Relaxed structures: Immm RbO(001) on R-3m SrZrN2(10-14)

3 cells of RbO(001) on 3 of SrZrN2(10-14), with [110] along [20-2-1]; the film is strained by −0.5% and −2.7% in the plane and +1.5% along its normal. The learned potential PET-MAD placed the film on the substrate, for up to three pairs of terminations. DFT then relaxed up to 6 Å on each side of the interface, with the rest of the substrate held and the rest of the film rigid, and the same atoms of each slab alone.

The interface (60 N, 36 O, 36 Rb, 30 Sr and 30 Zr atoms), relaxed in r2SCAN+rVV10:
192
Lattice="0 7.0762 0 -10.1092 0 0 0 0 60.48" pbc="T T F"
Sr -8.425 6.736 7.193
Sr -5.055 6.736 7.193
Sr -1.685 6.736 7.193
N -6.747 1.75 7.415
N -3.377 1.75 7.415
N -0.007 1.75 7.415
Zr -8.423 3.191 7.624
Zr -5.053 3.191 7.624
Zr -1.683 3.191 7.624
N -6.745 4.767 7.633
N -3.376 4.767 7.633
N -0.006 4.767 7.633
N -8.426 3.311 9.704
N -5.057 3.311 9.704
N -1.687 3.311 9.704
Zr -6.74 4.92 9.826
Zr -3.371 4.92 9.826
Zr -0.001 4.92 9.826
Sr -10.108 1.275 9.865
Sr -6.738 1.275 9.865
Sr -3.368 1.275 9.865
N -8.426 6.377 9.989
N -5.056 6.377 9.989
N -1.687 6.377 9.989
N -6.74 4.934 12.119
N -3.37 4.934 12.119
N 0 4.934 12.119
Sr -8.424 2.919 12.281
Sr -5.055 2.919 12.281
Sr -1.685 2.919 12.281
Zr -8.424 6.458 12.281
Zr -5.055 6.458 12.281
Zr -1.685 6.458 12.281
N -6.74 0.905 12.442
N -3.37 0.905 12.442
N 0 0.905 12.442
N -8.424 6.538 14.557
N -5.055 6.538 14.557
N -1.685 6.538 14.557
Zr -6.74 0.986 14.718
Zr -3.37 0.986 14.718
Zr 0 0.986 14.718
Sr -6.74 4.524 14.718
Sr -3.37 4.524 14.718
Sr 0 4.524 14.718
N -8.424 2.51 14.88
N -5.055 2.51 14.88
N -1.685 2.51 14.88
N -6.74 1.067 16.994
N -3.37 1.067 16.994
N 0 1.067 16.994
Zr -8.424 2.591 17.156
Zr -5.055 2.591 17.156
Zr -1.685 2.591 17.156
Sr -8.424 6.129 17.156
Sr -5.055 6.129 17.156
Sr -1.685 6.129 17.156
N -6.74 4.115 17.317
N -3.37 4.115 17.317
N 0 4.115 17.317
N -8.424 2.671 19.432
N -5.055 2.671 19.432
N -1.685 2.671 19.432
Sr -6.74 0.657 19.593
Sr -3.37 0.657 19.593
Sr 0 0.657 19.593
Zr -6.74 4.195 19.593
Zr -3.37 4.195 19.593
Zr 0 4.195 19.593
N -8.424 5.719 19.755
N -5.055 5.719 19.755
N -1.685 5.719 19.755
N -6.74 4.276 21.869
N -3.37 4.276 21.869
N 0 4.276 21.869
Sr -8.424 2.262 22.031
Sr -5.055 2.262 22.031
Sr -1.685 2.262 22.031
Zr -8.424 5.8 22.031
Zr -5.055 5.8 22.031
Zr -1.685 5.8 22.031
N -6.74 0.248 22.192
N -3.37 0.248 22.192
N 0 0.248 22.192
N -8.424 5.881 24.307
N -5.055 5.881 24.307
N -1.685 5.881 24.307
Zr -6.74 0.329 24.468
Zr -3.37 0.329 24.468
Zr 0 0.329 24.468
Sr -6.74 3.867 24.468
Sr -3.37 3.867 24.468
Sr 0 3.867 24.468
N -8.424 1.853 24.63
N -5.055 1.853 24.63
N -1.685 1.853 24.63
N -6.738 0.421 26.769
N -3.373 0.418 26.779
N -0.004 0.422 26.778
Zr -8.423 1.87 26.92
Zr -5.058 1.863 26.921
Zr -1.687 1.87 26.916
Sr -8.425 5.533 26.903
Sr -5.063 5.522 26.898
Sr -1.686 5.521 26.89
N -6.745 3.478 27.05
N -3.371 3.474 27.054
N -0.005 3.479 27.052
N -8.421 2.022 29.113
N -5.057 2.022 29.137
N -1.688 2.018 29.139
Zr -6.752 3.59 29.108
Zr -3.37 3.588 29.117
Zr -0.007 3.597 29.117
N -1.68 5.027 29.346
N -8.427 5.029 29.38
N -5.057 5.021 29.367
Sr -3.386 0.035 29.538
Sr -0.003 0.095 29.543
Sr -6.737 0.072 29.626
Rb -2.074 1.5 32.538
Rb -5.473 3.682 32.521
Rb -9.162 5.419 32.56
O -10.075 0.632 33.867
O -6.844 5.413 34.04
O -4.221 1.861 34.103
O -3.391 3.101 34.147
O -0.95 6.601 34.055
O -7.593 4.135 34.207
Rb -5.531 0.102 35.696
Rb -8.892 2.412 35.726
Rb -2.154 4.864 35.742
Rb -2.125 1.285 35.836
Rb -8.889 6.035 35.799
Rb -5.497 3.643 35.866
O -0.888 3.047 37.545
O -0.026 4.264 37.538
O -7.634 0.668 37.565
O -6.779 1.89 37.55
O -4.258 5.421 37.561
O -3.405 6.644 37.562
Rb -5.516 0.117 39.273
Rb -8.886 2.475 39.273
Rb -2.147 4.834 39.273
Rb -2.146 1.297 39.364
Rb -5.515 3.656 39.364
Rb -8.885 6.015 39.364
O -0.039 0.745 41.102
O -4.253 1.85 41.099
O -3.409 3.104 41.102
O -7.623 4.209 41.099
O -6.778 5.463 41.102
O -0.883 6.568 41.099
Rb -2.147 1.296 42.838
Rb -5.516 3.655 42.838
Rb -8.886 6.013 42.838
Rb -5.515 0.118 42.929
Rb -8.885 2.477 42.929
Rb -2.146 4.835 42.929
O -7.623 0.671 44.663
O -6.778 1.924 44.667
O -0.883 3.03 44.663
O -0.039 4.283 44.667
O -4.253 5.388 44.663
O -3.409 6.642 44.667
Rb -5.516 0.117 46.403
Rb -8.886 2.475 46.403
Rb -2.147 4.834 46.403
Rb -2.146 1.297 46.494
Rb -5.515 3.656 46.494
Rb -8.885 6.015 46.494
O -0.032 0.729 48.216
O -4.264 1.858 48.209
O -3.401 3.088 48.216
O -7.634 4.216 48.209
O -6.771 5.446 48.216
O -0.894 6.575 48.209
Rb -5.514 0.115 49.966
Rb -2.148 1.291 50.014
Rb -8.884 2.473 49.966
Rb -5.517 3.65 50.014
Rb -2.145 4.832 49.966
Rb -8.887 6.008 50.014
O -7.636 0.675 51.696
O -6.77 1.909 51.708
O -0.897 3.034 51.696
O -0.03 4.268 51.708
O -4.267 5.392 51.696
O -3.4 6.627 51.708
Rb -5.523 0.11 53.288
Rb -8.893 2.469 53.288
Rb -2.153 4.827 53.288

The strained slab of Immm RbO(001) alone (36 O and 36 Rb atoms), relaxed in r2SCAN+rVV10:
72
Lattice="0 7.0762 0 -10.1092 0 0 0 0 34.56" pbc="T T F"
Rb -2.148 1.319 6.913
Rb -5.558 3.62 6.912
Rb -8.906 6.011 6.91
O -0.037 0.74 8.441
O -4.271 1.861 8.449
O -3.42 3.099 8.437
O -7.653 4.221 8.45
O -6.785 5.447 8.431
O -0.905 6.59 8.444
Rb -5.526 0.118 10.124
Rb -8.896 2.48 10.133
Rb -2.157 4.841 10.124
Rb -2.157 1.306 10.226
Rb -5.525 3.664 10.225
Rb -8.895 6.023 10.225
O -7.636 0.691 11.946
O -6.776 1.915 11.94
O -0.899 3.053 11.945
O -0.039 4.276 11.941
O -4.267 5.41 11.944
O -3.408 6.634 11.939
Rb -5.521 0.126 13.669
Rb -8.891 2.485 13.669
Rb -2.152 4.844 13.669
Rb -2.15 1.307 13.759
Rb -5.52 3.666 13.759
Rb -8.89 6.024 13.759
O -0.044 0.755 15.497
O -4.258 1.86 15.494
O -3.413 3.114 15.497
O -7.627 4.219 15.494
O -6.783 5.472 15.497
O -0.888 6.578 15.494
Rb -2.152 1.306 17.233
Rb -5.521 3.664 17.233
Rb -8.891 6.023 17.233
Rb -5.52 0.128 17.324
Rb -8.89 2.486 17.324
Rb -2.15 4.845 17.324
O -7.627 0.681 19.059
O -6.783 1.934 19.062
O -0.888 3.039 19.059
O -0.044 4.293 19.062
O -4.258 5.398 19.059
O -3.413 6.652 19.062
Rb -5.521 0.126 20.798
Rb -8.891 2.485 20.798
Rb -2.152 4.844 20.798
Rb -2.15 1.307 20.889
Rb -5.52 3.666 20.889
Rb -8.89 6.024 20.889
O -0.036 0.739 22.611
O -4.269 1.867 22.604
O -3.406 3.098 22.611
O -7.639 4.226 22.604
O -6.776 5.456 22.611
O -0.899 6.585 22.604
Rb -5.519 0.125 24.362
Rb -2.152 1.301 24.409
Rb -8.889 2.483 24.362
Rb -5.522 3.659 24.409
Rb -2.15 4.842 24.362
Rb -8.892 6.018 24.409
O -7.641 0.685 26.091
O -6.774 1.919 26.103
O -0.902 3.044 26.091
O -0.035 4.278 26.103
O -4.271 5.402 26.091
O -3.405 6.637 26.103
Rb -5.528 0.12 27.683
Rb -8.898 2.478 27.683
Rb -2.158 4.837 27.683
